Relaxed structures from a DFT study of these cases:
- a 2-atom Sb cluster on bare AlN(10-10)
- a single Sb adatom on bare AlN(10-10)
- a 3-atom Sb cluster on bare AlN(10-10)
- a 4-atom Sb cluster on bare AlN(10-10)

They can include metastable forms and reference structures, such as a clean host or a free molecule. Learned potentials proposed many of the starting structures, and made any amorphous part.

A slab (Al48N48Sb, net moment 1 μB), relaxed in r2SCAN+rVV10 with the first 48 atoms held:
97
Lattice="10.556 0 0 -4.6852 8.7729 0 0 0 27.4" pbc="T T F"
N 8.3 0.931 2
N 0.482 2.393 2
N 3.22 3.856 2
N 5.958 5.318 2
N -1.861 6.78 2
N 0.877 8.242 2
Al 1.306 0.851 2.201
Al 4.044 2.313 2.201
Al 6.782 3.775 2.201
Al -1.037 5.237 2.201
Al 1.701 6.699 2.201
Al 4.439 8.161 2.201
Al 6.656 0.716 2.763
N 3.024 0.928 2.84
Al -1.162 2.178 2.763
N 5.762 2.39 2.84
Al 1.576 3.64 2.763
N -2.057 3.853 2.84
Al 4.313 5.102 2.763
N 0.681 5.315 2.84
Al -3.505 6.564 2.763
N 3.419 6.777 2.84
Al -0.767 8.026 2.763
N -4.399 8.239 2.84
N 6.92 0.221 4.64
N -0.898 1.683 4.64
N 1.84 3.146 4.64
N 4.577 4.608 4.64
N -3.241 6.07 4.64
N -0.503 7.532 4.64
Al -0.01 0.019 4.68
Al 2.728 1.482 4.68
Al 5.466 2.944 4.68
Al -2.352 4.406 4.68
Al 0.386 5.868 4.68
Al 3.124 7.33 4.68
Al 5.277 0.003 5.512
N 1.644 0.218 5.535
Al 8.015 1.465 5.512
N 4.381 1.681 5.535
Al 0.197 2.927 5.512
N 7.119 3.143 5.535
Al 2.935 4.389 5.512
N -0.699 4.605 5.535
Al 5.672 5.852 5.512
N 2.039 6.067 5.535
Al -2.146 7.314 5.512
N 4.776 7.529 5.535
Al 1.368 0.731 7.348
N 8.28 0.947 7.325
Al 4.107 2.195 7.345
N 0.468 2.409 7.326
Al 6.846 3.657 7.348
N 3.21 3.873 7.322
Al -0.975 5.125 7.344
N 5.952 5.339 7.326
Al 1.758 6.592 7.334
N -1.862 6.805 7.325
Al 4.498 8.047 7.344
N 0.867 8.261 7.314
Al 6.614 0.752 8.198
N 3.005 0.963 8.215
Al 9.368 2.206 8.181
N 5.743 2.425 8.215
Al 1.563 3.66 8.174
N -2.064 3.879 8.219
Al 4.304 5.123 8.175
N 0.686 5.335 8.22
Al -3.514 6.601 8.181
N 3.4 6.784 8.221
Al -0.774 8.081 8.198
N 6.139 8.26 8.219
N 6.918 0.201 9.996
N 9.665 1.654 10.025
N 1.854 3.126 10.026
N 4.586 4.584 10.026
Al 0.349 5.846 10.038
N -3.221 6.047 10.025
Al 3.162 7.348 10.038
N -0.486 7.522 9.996
Al 2.777 1.431 10.102
Al 5.481 2.875 10.102
Al 8.221 4.367 10.098
Al -4.672 8.756 10.098
Al 7.939 1.566 10.663
Al 0.133 3.031 10.659
Al 2.899 4.457 10.679
Al 5.622 5.962 10.659
Al -2.187 7.433 10.663
Al 5.251 0.052 10.944
N 1.655 0.198 10.854
N 4.399 1.648 10.873
N 7.13 3.121 10.854
N -0.676 4.585 10.853
N 2.046 6.054 10.895
N 4.78 7.499 10.853
Sb 1.546 6.989 12.808

A slab (Al48N48Sb, net moment 1 μB), relaxed in PBEsol with the first 48 atoms held:
97
Lattice="10.556 0 0 -4.6852 8.7729 0 0 0 27.4" pbc="T T F"
N 8.3 0.931 2
N 0.482 2.393 2
N 3.22 3.856 2
N 5.958 5.318 2
N -1.861 6.78 2
N 0.877 8.242 2
Al 1.306 0.851 2.201
Al 4.044 2.313 2.201
Al 6.782 3.775 2.201
Al -1.037 5.237 2.201
Al 1.701 6.699 2.201
Al 4.439 8.161 2.201
Al 6.656 0.716 2.763
N 3.024 0.928 2.84
Al -1.162 2.178 2.763
N 5.762 2.39 2.84
Al 1.576 3.64 2.763
N -2.057 3.853 2.84
Al 4.313 5.102 2.763
N 0.681 5.315 2.84
Al -3.505 6.564 2.763
N 3.419 6.777 2.84
Al -0.767 8.026 2.763
N -4.399 8.239 2.84
N 6.92 0.221 4.64
N -0.898 1.683 4.64
N 1.84 3.146 4.64
N 4.577 4.608 4.64
N -3.241 6.07 4.64
N -0.503 7.532 4.64
Al -0.01 0.019 4.68
Al 2.728 1.482 4.68
Al 5.466 2.944 4.68
Al -2.352 4.406 4.68
Al 0.386 5.868 4.68
Al 3.124 7.33 4.68
Al 5.277 0.003 5.512
N 1.644 0.218 5.535
Al 8.015 1.465 5.512
N 4.381 1.681 5.535
Al 0.197 2.927 5.512
N 7.119 3.143 5.535
Al 2.935 4.389 5.512
N -0.699 4.605 5.535
Al 5.672 5.852 5.512
N 2.039 6.067 5.535
Al -2.146 7.314 5.512
N 4.776 7.529 5.535
N 8.279 0.947 7.329
N 0.466 2.41 7.33
N 3.21 3.874 7.326
N 5.953 5.341 7.33
Al 1.759 6.591 7.34
N -1.862 6.807 7.329
N 0.867 8.262 7.318
Al 1.367 0.73 7.354
Al 4.107 2.194 7.351
Al 6.848 3.657 7.354
Al -0.974 5.125 7.351
Al 4.497 8.046 7.351
Al 6.614 0.751 8.209
N 3.004 0.964 8.228
Al 9.367 2.204 8.194
N 5.743 2.427 8.227
Al 1.563 3.658 8.186
N -2.064 3.881 8.234
Al 4.305 5.123 8.186
N 0.686 5.336 8.236
Al -3.512 6.601 8.194
N 3.399 6.785 8.236
Al -0.773 8.08 8.209
N 6.137 8.261 8.234
N 6.912 0.2 10.009
N 9.664 1.651 10.039
N 1.853 3.121 10.036
N 4.59 4.582 10.036
N -3.217 6.047 10.039
N -0.481 7.527 10.009
Al 2.779 1.427 10.116
Al 5.483 2.871 10.116
Al 8.223 4.364 10.115
Al 0.352 5.846 10.057
Al 3.161 7.346 10.058
Al -4.671 8.753 10.115
Al 7.935 1.564 10.683
Al 0.132 3.032 10.674
Al 2.902 4.45 10.696
Al 5.622 5.964 10.674
Al -2.183 7.436 10.683
N 1.652 0.203 10.889
N 4.393 1.658 10.908
N 7.127 3.127 10.889
N -0.678 4.591 10.891
N 2.048 6.049 10.928
N 4.777 7.504 10.891
Al 5.249 0.056 10.973
Sb 1.54 7 12.822

A slab (Al48N48Sb, net moment 1 μB), relaxed in rev-vdW-DF2 with the first 48 atoms held:
97
Lattice="10.556 0 0 -4.6852 8.7729 0 0 0 27.4" pbc="T T F"
N 8.3 0.931 2
N 0.482 2.393 2
N 3.22 3.856 2
N 5.958 5.318 2
N -1.861 6.78 2
N 0.877 8.242 2
Al 1.306 0.851 2.201
Al 4.044 2.313 2.201
Al 6.782 3.775 2.201
Al -1.037 5.237 2.201
Al 1.701 6.699 2.201
Al 4.439 8.161 2.201
Al 6.656 0.716 2.763
N 3.024 0.928 2.84
Al -1.162 2.178 2.763
N 5.762 2.39 2.84
Al 1.576 3.64 2.763
N -2.057 3.853 2.84
Al 4.313 5.102 2.763
N 0.681 5.315 2.84
Al -3.505 6.564 2.763
N 3.419 6.777 2.84
Al -0.767 8.026 2.763
N -4.399 8.239 2.84
N 6.92 0.221 4.64
N -0.898 1.683 4.64
N 1.84 3.146 4.64
N 4.577 4.608 4.64
N -3.241 6.07 4.64
N -0.503 7.532 4.64
Al -0.01 0.019 4.68
Al 2.728 1.482 4.68
Al 5.466 2.944 4.68
Al -2.352 4.406 4.68
Al 0.386 5.868 4.68
Al 3.124 7.33 4.68
Al 5.277 0.003 5.512
N 1.644 0.218 5.535
Al 8.015 1.465 5.512
N 4.381 1.681 5.535
Al 0.197 2.927 5.512
N 7.119 3.143 5.535
Al 2.935 4.389 5.512
N -0.699 4.605 5.535
Al 5.672 5.852 5.512
N 2.039 6.067 5.535
Al -2.146 7.314 5.512
N 4.776 7.529 5.535
N 8.279 0.948 7.335
N 0.466 2.41 7.336
N 3.21 3.874 7.332
N 5.952 5.34 7.336
Al 1.759 6.591 7.346
N -1.863 6.806 7.335
N 0.866 8.263 7.324
Al 1.368 0.729 7.36
Al 4.108 2.193 7.358
Al 6.848 3.656 7.361
Al -0.974 5.124 7.357
Al 4.498 8.046 7.357
Al 6.617 0.749 8.223
N 3.005 0.963 8.241
Al 9.368 2.203 8.206
N 5.743 2.426 8.241
Al 1.564 3.658 8.198
N -2.064 3.881 8.247
Al 4.305 5.122 8.198
N 0.685 5.336 8.247
Al -3.512 6.599 8.207
N 3.399 6.785 8.247
Al -0.773 8.078 8.223
N 6.137 8.261 8.247
N 6.912 0.198 10.03
N -0.48 7.526 10.03
Al 2.779 1.427 10.136
N 9.665 1.651 10.058
Al 5.483 2.872 10.136
N 1.854 3.122 10.055
Al -2.332 4.364 10.134
N 4.589 4.583 10.055
Al 0.354 5.845 10.073
N -3.218 6.046 10.058
Al 3.16 7.344 10.073
Al -4.672 8.752 10.134
Al 7.939 1.558 10.717
Al 0.136 3.025 10.713
Al 2.905 4.445 10.733
Al 5.625 5.957 10.713
Al -2.181 7.428 10.717
N 1.654 0.199 10.906
N 4.395 1.655 10.926
N 7.13 3.123 10.907
N -0.674 4.588 10.907
N 2.049 6.048 10.948
N 4.777 7.499 10.907
Al 5.252 0.051 11.007
Sb 1.545 6.991 12.872

A slab (Al48N48Sb2), relaxed in r2SCAN+rVV10 with the first 48 atoms held:
98
Lattice="10.556 0 0 -4.6852 8.7729 0 0 0 27.4" pbc="T T F"
N 8.3 0.931 2
N 0.482 2.393 2
N 3.22 3.856 2
N 5.958 5.318 2
N -1.861 6.78 2
N 0.877 8.242 2
Al 1.306 0.851 2.201
Al 4.044 2.313 2.201
Al 6.782 3.775 2.201
Al -1.037 5.237 2.201
Al 1.701 6.699 2.201
Al 4.439 8.161 2.201
Al 6.656 0.716 2.763
N 3.024 0.928 2.84
Al -1.162 2.178 2.763
N 5.762 2.39 2.84
Al 1.576 3.64 2.763
N -2.057 3.853 2.84
Al 4.313 5.102 2.763
N 0.681 5.315 2.84
Al -3.505 6.564 2.763
N 3.419 6.777 2.84
Al -0.767 8.026 2.763
N -4.399 8.239 2.84
N 6.92 0.221 4.64
N -0.898 1.683 4.64
N 1.84 3.146 4.64
N 4.577 4.608 4.64
N -3.241 6.07 4.64
N -0.503 7.532 4.64
Al -0.01 0.019 4.68
Al 2.728 1.482 4.68
Al 5.466 2.944 4.68
Al -2.352 4.406 4.68
Al 0.386 5.868 4.68
Al 3.124 7.33 4.68
Al 5.277 0.003 5.512
N 1.644 0.218 5.535
Al 8.015 1.465 5.512
N 4.381 1.681 5.535
Al 0.197 2.927 5.512
N 7.119 3.143 5.535
Al 2.935 4.389 5.512
N -0.699 4.605 5.535
Al 5.672 5.852 5.512
N 2.039 6.067 5.535
Al -2.146 7.314 5.512
N 4.776 7.529 5.535
Al 1.372 0.731 7.348
N 8.287 0.947 7.324
Al 4.107 2.2 7.346
N 0.477 2.413 7.324
Al 6.838 3.672 7.332
N 3.221 3.883 7.327
Al -0.982 5.132 7.332
N 5.954 5.344 7.316
Al 1.76 6.583 7.345
N -1.881 6.797 7.316
Al 4.501 8.041 7.348
N 0.853 8.257 7.327
Al 6.637 0.731 8.178
N 3.011 0.966 8.219
Al -1.166 2.186 8.173
N 5.77 2.413 8.222
Al 1.574 3.664 8.178
N -2.059 3.857 8.218
Al 4.314 5.158 8.201
N 0.657 5.319 8.222
Al -3.534 6.619 8.216
N 3.395 6.808 8.219
Al -0.814 8.057 8.201
N -4.423 8.283 8.213
N 6.93 0.198 10.031
N -0.887 1.663 10.033
Al 5.43 2.917 10.044
N 1.853 3.124 10.032
Al -2.369 4.438 9.987
N 4.595 4.594 10.003
Al 0.428 5.883 10.043
N -3.241 6.069 9.984
N -0.503 7.509 10.001
Al 2.742 1.412 10.109
Al 3.174 7.28 10.107
Al -4.648 8.704 10.11
Al 5.202 0.097 10.664
Al 7.978 1.525 10.682
Al 0.167 2.992 10.682
Al 2.897 4.506 10.664
N 1.662 0.184 10.873
N 4.404 1.66 10.855
N 7.143 3.134 10.882
N -0.706 4.581 10.882
Al 5.663 5.904 10.935
N 2.041 6.039 10.855
Al -2.184 7.35 10.935
N 4.794 7.495 10.873
Sb 6.701 4.102 12.81
Sb -1.267 5.483 12.811

A slab (Al48N48Sb2), relaxed in PBEsol with the first 48 atoms held:
98
Lattice="10.556 0 0 -4.6852 8.7729 0 0 0 27.4" pbc="T T F"
N 8.3 0.931 2
N 0.482 2.393 2
N 3.22 3.856 2
N 5.958 5.318 2
N -1.861 6.78 2
N 0.877 8.242 2
Al 1.306 0.851 2.201
Al 4.044 2.313 2.201
Al 6.782 3.775 2.201
Al -1.037 5.237 2.201
Al 1.701 6.699 2.201
Al 4.439 8.161 2.201
Al 6.656 0.716 2.763
N 3.024 0.928 2.84
Al -1.162 2.178 2.763
N 5.762 2.39 2.84
Al 1.576 3.64 2.763
N -2.057 3.853 2.84
Al 4.313 5.102 2.763
N 0.681 5.315 2.84
Al -3.505 6.564 2.763
N 3.419 6.777 2.84
Al -0.767 8.026 2.763
N -4.399 8.239 2.84
N 6.92 0.221 4.64
N -0.898 1.683 4.64
N 1.84 3.146 4.64
N 4.577 4.608 4.64
N -3.241 6.07 4.64
N -0.503 7.532 4.64
Al -0.01 0.019 4.68
Al 2.728 1.482 4.68
Al 5.466 2.944 4.68
Al -2.352 4.406 4.68
Al 0.386 5.868 4.68
Al 3.124 7.33 4.68
Al 5.277 0.003 5.512
N 1.644 0.218 5.535
Al 8.015 1.465 5.512
N 4.381 1.681 5.535
Al 0.197 2.927 5.512
N 7.119 3.143 5.535
Al 2.935 4.389 5.512
N -0.699 4.605 5.535
Al 5.672 5.852 5.512
N 2.039 6.067 5.535
Al -2.146 7.314 5.512
N 4.776 7.529 5.535
N 8.285 0.947 7.328
N 0.477 2.414 7.328
Al 6.84 3.671 7.339
N 3.223 3.885 7.331
Al -0.983 5.131 7.339
N 5.955 5.345 7.321
N -1.882 6.797 7.321
N 0.851 8.256 7.331
Al 1.373 0.731 7.353
Al 4.11 2.2 7.352
Al 1.759 6.581 7.352
Al 4.501 8.039 7.353
Al 6.636 0.729 8.188
N 3.011 0.968 8.232
Al -1.166 2.184 8.182
N 5.771 2.415 8.238
Al 1.576 3.663 8.188
N -2.059 3.857 8.233
Al 4.316 5.157 8.213
N 0.656 5.32 8.238
Al -3.534 6.618 8.227
N 3.393 6.809 8.232
Al -0.814 8.055 8.213
N -4.424 8.284 8.226
N 6.928 0.194 10.042
N -0.885 1.658 10.041
N 1.858 3.124 10.042
Al -2.369 4.438 10.008
N 4.601 4.6 10.017
N -3.243 6.074 10
N -0.51 7.508 10.017
Al 2.745 1.41 10.122
Al 5.433 2.917 10.063
Al 0.426 5.88 10.062
Al 3.174 7.277 10.122
Al -4.646 8.7 10.123
Al 5.198 0.099 10.678
Al 7.98 1.519 10.696
Al 0.171 2.986 10.696
Al 2.899 4.509 10.677
N 1.658 0.194 10.907
N 4.401 1.668 10.891
N 7.145 3.131 10.914
N -0.704 4.577 10.914
N 2.038 6.044 10.891
N 4.789 7.504 10.907
Al 5.663 5.908 10.962
Al -2.187 7.353 10.962
Sb 6.703 4.112 12.828
Sb -1.273 5.49 12.828

A slab (Al48N48Sb2), relaxed in rev-vdW-DF2 with the first 48 atoms held:
98
Lattice="10.556 0 0 -4.6852 8.7729 0 0 0 27.4" pbc="T T F"
N 8.3 0.931 2
N 0.482 2.393 2
N 3.22 3.856 2
N 5.958 5.318 2
N -1.861 6.78 2
N 0.877 8.242 2
Al 1.306 0.851 2.201
Al 4.044 2.313 2.201
Al 6.782 3.775 2.201
Al -1.037 5.237 2.201
Al 1.701 6.699 2.201
Al 4.439 8.161 2.201
Al 6.656 0.716 2.763
N 3.024 0.928 2.84
Al -1.162 2.178 2.763
N 5.762 2.39 2.84
Al 1.576 3.64 2.763
N -2.057 3.853 2.84
Al 4.313 5.102 2.763
N 0.681 5.315 2.84
Al -3.505 6.564 2.763
N 3.419 6.777 2.84
Al -0.767 8.026 2.763
N -4.399 8.239 2.84
N 6.92 0.221 4.64
N -0.898 1.683 4.64
N 1.84 3.146 4.64
N 4.577 4.608 4.64
N -3.241 6.07 4.64
N -0.503 7.532 4.64
Al -0.01 0.019 4.68
Al 2.728 1.482 4.68
Al 5.466 2.944 4.68
Al -2.352 4.406 4.68
Al 0.386 5.868 4.68
Al 3.124 7.33 4.68
Al 5.277 0.003 5.512
N 1.644 0.218 5.535
Al 8.015 1.465 5.512
N 4.381 1.681 5.535
Al 0.197 2.927 5.512
N 7.119 3.143 5.535
Al 2.935 4.389 5.512
N -0.699 4.605 5.535
Al 5.672 5.852 5.512
N 2.039 6.067 5.535
Al -2.146 7.314 5.512
N 4.776 7.529 5.535
N 8.287 0.946 7.333
N 0.477 2.413 7.333
Al 6.84 3.671 7.345
N 3.222 3.884 7.336
Al -0.982 5.131 7.345
N 5.954 5.346 7.327
N -1.882 6.799 7.327
N 0.853 8.256 7.336
Al 1.373 0.729 7.36
Al 4.109 2.197 7.358
Al 1.761 6.581 7.358
Al 4.503 8.038 7.36
Al 6.638 0.728 8.2
N 3.01 0.966 8.246
Al -1.166 2.185 8.194
N 5.771 2.414 8.248
Al 1.575 3.662 8.2
N -2.059 3.858 8.245
Al 4.315 5.154 8.226
N 0.657 5.32 8.248
Al -3.532 6.615 8.244
N 3.395 6.808 8.246
Al -0.811 8.054 8.226
N -4.422 8.282 8.241
Al -2.368 4.436 10.024
N 4.601 4.598 10.037
N -3.242 6.071 10.024
N -0.508 7.507 10.037
N 6.93 0.196 10.06
Al 2.745 1.411 10.142
N -0.886 1.661 10.06
Al 5.435 2.917 10.077
N 1.856 3.123 10.06
Al 0.425 5.879 10.077
Al 3.172 7.277 10.142
Al -4.647 8.703 10.144
Al 5.203 0.093 10.713
Al 7.983 1.515 10.735
Al 0.173 2.981 10.735
Al 2.901 4.502 10.713
N 1.66 0.192 10.926
N 4.405 1.666 10.908
N 7.146 3.131 10.934
N -0.704 4.576 10.934
N 2.037 6.04 10.907
N 4.789 7.501 10.926
Al 5.664 5.903 10.995
Al -2.184 7.349 10.994
Sb 6.694 4.101 12.873
Sb -1.258 5.491 12.873

A slab (Al48N48Sb3, net moment 1 μB), relaxed in r2SCAN+rVV10 with the first 48 atoms held:
99
Lattice="10.556 0 0 -4.6852 8.7729 0 0 0 27.4" pbc="T T F"
N 8.3 0.931 2
N 0.482 2.393 2
N 3.22 3.856 2
N 5.958 5.318 2
N -1.861 6.78 2
N 0.877 8.242 2
Al 1.306 0.851 2.201
Al 4.044 2.313 2.201
Al 6.782 3.775 2.201
Al -1.037 5.237 2.201
Al 1.701 6.699 2.201
Al 4.439 8.161 2.201
Al 6.656 0.716 2.763
N 3.024 0.928 2.84
Al -1.162 2.178 2.763
N 5.762 2.39 2.84
Al 1.576 3.64 2.763
N -2.057 3.853 2.84
Al 4.313 5.102 2.763
N 0.681 5.315 2.84
Al -3.505 6.564 2.763
N 3.419 6.777 2.84
Al -0.767 8.026 2.763
N -4.399 8.239 2.84
N 6.92 0.221 4.64
N -0.898 1.683 4.64
N 1.84 3.146 4.64
N 4.577 4.608 4.64
N -3.241 6.07 4.64
N -0.503 7.532 4.64
Al -0.01 0.019 4.68
Al 2.728 1.482 4.68
Al 5.466 2.944 4.68
Al -2.352 4.406 4.68
Al 0.386 5.868 4.68
Al 3.124 7.33 4.68
Al 5.277 0.003 5.512
N 1.644 0.218 5.535
Al 8.015 1.465 5.512
N 4.381 1.681 5.535
Al 0.197 2.927 5.512
N 7.119 3.143 5.535
Al 2.935 4.389 5.512
N -0.699 4.605 5.535
Al 5.672 5.852 5.512
N 2.039 6.067 5.535
Al -2.146 7.314 5.512
N 4.776 7.529 5.535
N 8.296 0.952 7.307
Al 4.097 2.201 7.327
N 0.463 2.411 7.346
Al 6.846 3.668 7.325
N 3.206 3.875 7.326
Al -0.978 5.124 7.344
N 5.953 5.339 7.32
Al 1.76 6.586 7.343
N -1.872 6.807 7.342
Al 4.503 8.052 7.343
N 0.862 8.258 7.309
Al 1.367 0.734 7.351
Al 6.65 0.732 8.168
N 3.026 0.957 8.228
Al 9.36 2.179 8.228
N 5.752 2.408 8.185
Al 1.551 3.68 8.189
N 8.48 3.86 8.216
Al 4.299 5.152 8.18
N 0.659 5.344 8.224
Al 7.017 6.609 8.204
N 3.409 6.8 8.194
Al -0.759 8.058 8.216
N -4.417 8.28 8.232
N 6.944 0.208 9.92
Al 5.469 2.928 9.956
N 1.854 3.118 10.045
Al -2.304 4.399 10.026
N 4.585 4.579 9.994
N -3.229 6.045 10.02
Al 2.718 1.429 10.056
N 9.617 1.652 10.097
Al 0.397 5.847 10.104
Al 3.16 7.307 10.055
N -0.467 7.542 10.07
Al 5.864 8.748 10.127
Al 0.123 3.026 10.687
Al 2.874 4.528 10.666
Al -2.197 7.42 10.674
N 4.421 1.652 10.843
N 7.111 3.129 10.831
Al 5.632 5.91 10.849
N 2.05 6.07 10.832
Al 5.383 0.005 10.892
N 1.662 0.199 10.872
Al 7.926 1.419 10.933
N -0.698 4.582 10.86
N 4.786 7.483 10.856
Sb 6.672 3.836 12.79
Sb 4.379 2.118 12.925
Sb 6.692 0.501 13.375

A slab (Al48N48Sb3, net moment 1 μB), relaxed in r2SCAN+rVV10 with the first 48 atoms held:
99
Lattice="10.556 0 0 -4.6852 8.7729 0 0 0 27.4" pbc="T T F"
N 8.3 0.931 2
N 0.482 2.393 2
N 3.22 3.856 2
N 5.958 5.318 2
N -1.861 6.78 2
N 0.877 8.242 2
Al 1.306 0.851 2.201
Al 4.044 2.313 2.201
Al 6.782 3.775 2.201
Al -1.037 5.237 2.201
Al 1.701 6.699 2.201
Al 4.439 8.161 2.201
Al 6.656 0.716 2.763
N 3.024 0.928 2.84
Al -1.162 2.178 2.763
N 5.762 2.39 2.84
Al 1.576 3.64 2.763
N -2.057 3.853 2.84
Al 4.313 5.102 2.763
N 0.681 5.315 2.84
Al -3.505 6.564 2.763
N 3.419 6.777 2.84
Al -0.767 8.026 2.763
N -4.399 8.239 2.84
N 6.92 0.221 4.64
N -0.898 1.683 4.64
N 1.84 3.146 4.64
N 4.577 4.608 4.64
N -3.241 6.07 4.64
N -0.503 7.532 4.64
Al -0.01 0.019 4.68
Al 2.728 1.482 4.68
Al 5.466 2.944 4.68
Al -2.352 4.406 4.68
Al 0.386 5.868 4.68
Al 3.124 7.33 4.68
Al 5.277 0.003 5.512
N 1.644 0.218 5.535
Al 8.015 1.465 5.512
N 4.381 1.681 5.535
Al 0.197 2.927 5.512
N 7.119 3.143 5.535
Al 2.935 4.389 5.512
N -0.699 4.605 5.535
Al 5.672 5.852 5.512
N 2.039 6.067 5.535
Al -2.146 7.314 5.512
N 4.776 7.529 5.535
Al 1.37 0.734 7.344
N 8.284 0.953 7.328
Al 4.103 2.203 7.331
N 0.475 2.413 7.327
Al 6.843 3.657 7.344
N 3.21 3.875 7.317
Al -0.979 5.123 7.346
N 5.945 5.334 7.327
Al 1.762 6.586 7.341
N -1.87 6.805 7.328
Al 4.502 8.05 7.346
N 0.868 8.258 7.313
Al 6.629 0.727 8.199
N 3.029 0.953 8.218
Al -1.181 2.21 8.183
N 5.738 2.4 8.218
Al 1.56 3.688 8.183
N 8.481 3.875 8.223
Al 4.282 5.141 8.183
N 0.663 5.344 8.21
Al -3.521 6.598 8.184
N 3.405 6.808 8.21
Al -0.762 8.055 8.199
N -4.408 8.266 8.223
N 6.906 0.207 10.015
Al 2.714 1.429 10.031
N -0.886 1.66 10.031
Al 5.517 2.926 10.031
N 1.862 3.119 10.003
N 4.587 4.574 10.003
N -3.228 6.046 10.031
N -0.484 7.536 10.015
Al -2.332 4.37 10.103
Al 0.404 5.844 10.08
Al 3.133 7.302 10.08
Al -4.676 8.756 10.103
Al 7.948 1.56 10.67
Al 0.146 3.046 10.656
Al 5.602 5.96 10.656
Al -2.187 7.422 10.67
Al 2.884 4.484 10.775
N 2.051 6.044 10.831
N 1.667 0.2 10.862
N 4.389 1.665 10.929
N 7.122 3.113 10.862
N -0.683 4.589 10.853
N 4.78 7.506 10.853
Al 0.606 8.75 10.964
Sb 3.882 2.612 12.731
Sb 1.108 7.81 13.433
Sb 4.687 1.089 14.818

A slab (Al48N48Sb3, net moment 1 μB), relaxed in PBEsol with the first 48 atoms held:
99
Lattice="10.556 0 0 -4.6852 8.7729 0 0 0 27.4" pbc="T T F"
N 8.3 0.931 2
N 0.482 2.393 2
N 3.22 3.856 2
N 5.958 5.318 2
N -1.861 6.78 2
N 0.877 8.242 2
Al 1.306 0.851 2.201
Al 4.044 2.313 2.201
Al 6.782 3.775 2.201
Al -1.037 5.237 2.201
Al 1.701 6.699 2.201
Al 4.439 8.161 2.201
Al 6.656 0.716 2.763
N 3.024 0.928 2.84
Al -1.162 2.178 2.763
N 5.762 2.39 2.84
Al 1.576 3.64 2.763
N -2.057 3.853 2.84
Al 4.313 5.102 2.763
N 0.681 5.315 2.84
Al -3.505 6.564 2.763
N 3.419 6.777 2.84
Al -0.767 8.026 2.763
N -4.399 8.239 2.84
N 6.92 0.221 4.64
N -0.898 1.683 4.64
N 1.84 3.146 4.64
N 4.577 4.608 4.64
N -3.241 6.07 4.64
N -0.503 7.532 4.64
Al -0.01 0.019 4.68
Al 2.728 1.482 4.68
Al 5.466 2.944 4.68
Al -2.352 4.406 4.68
Al 0.386 5.868 4.68
Al 3.124 7.33 4.68
Al 5.277 0.003 5.512
N 1.644 0.218 5.535
Al 8.015 1.465 5.512
N 4.381 1.681 5.535
Al 0.197 2.927 5.512
N 7.119 3.143 5.535
Al 2.935 4.389 5.512
N -0.699 4.605 5.535
Al 5.672 5.852 5.512
N 2.039 6.067 5.535
Al -2.146 7.314 5.512
N 4.776 7.529 5.535
N 8.296 0.953 7.311
Al 4.097 2.2 7.332
Al 6.847 3.667 7.331
N 3.205 3.877 7.331
N 5.952 5.34 7.325
Al 1.761 6.585 7.349
N -1.873 6.809 7.346
Al 4.503 8.051 7.349
N 0.862 8.258 7.314
Al 1.367 0.734 7.357
N 0.462 2.412 7.35
Al -0.978 5.124 7.35
Al 6.651 0.73 8.179
N 3.026 0.957 8.24
Al 9.362 2.177 8.24
N 5.752 2.408 8.195
Al 1.552 3.68 8.201
N 8.481 3.861 8.228
Al 4.3 5.151 8.193
N 0.658 5.346 8.241
Al 7.018 6.608 8.215
N 3.408 6.802 8.21
Al -0.758 8.056 8.228
N -4.419 8.282 8.247
N 6.943 0.208 9.936
Al 5.471 2.925 9.97
Al -2.302 4.4 10.04
N 4.588 4.581 10.009
N 7.324 6.047 10.034
Al 2.716 1.427 10.069
N 9.616 1.651 10.109
N 1.854 3.119 10.058
Al 0.397 5.846 10.121
Al 3.161 7.306 10.074
N -0.465 7.544 10.084
Al 5.864 8.747 10.143
Al 0.121 3.029 10.699
Al 2.876 4.529 10.69
Al -2.198 7.424 10.688
N 7.115 3.127 10.848
Al 5.385 0.002 10.919
N 1.658 0.206 10.908
N 4.418 1.65 10.862
N -0.702 4.588 10.897
Al 5.632 5.909 10.874
N 2.046 6.077 10.871
N 4.784 7.489 10.893
Al 7.928 1.415 10.958
Sb 6.673 3.84 12.801
Sb 4.365 2.142 12.933
Sb 6.683 0.537 13.398
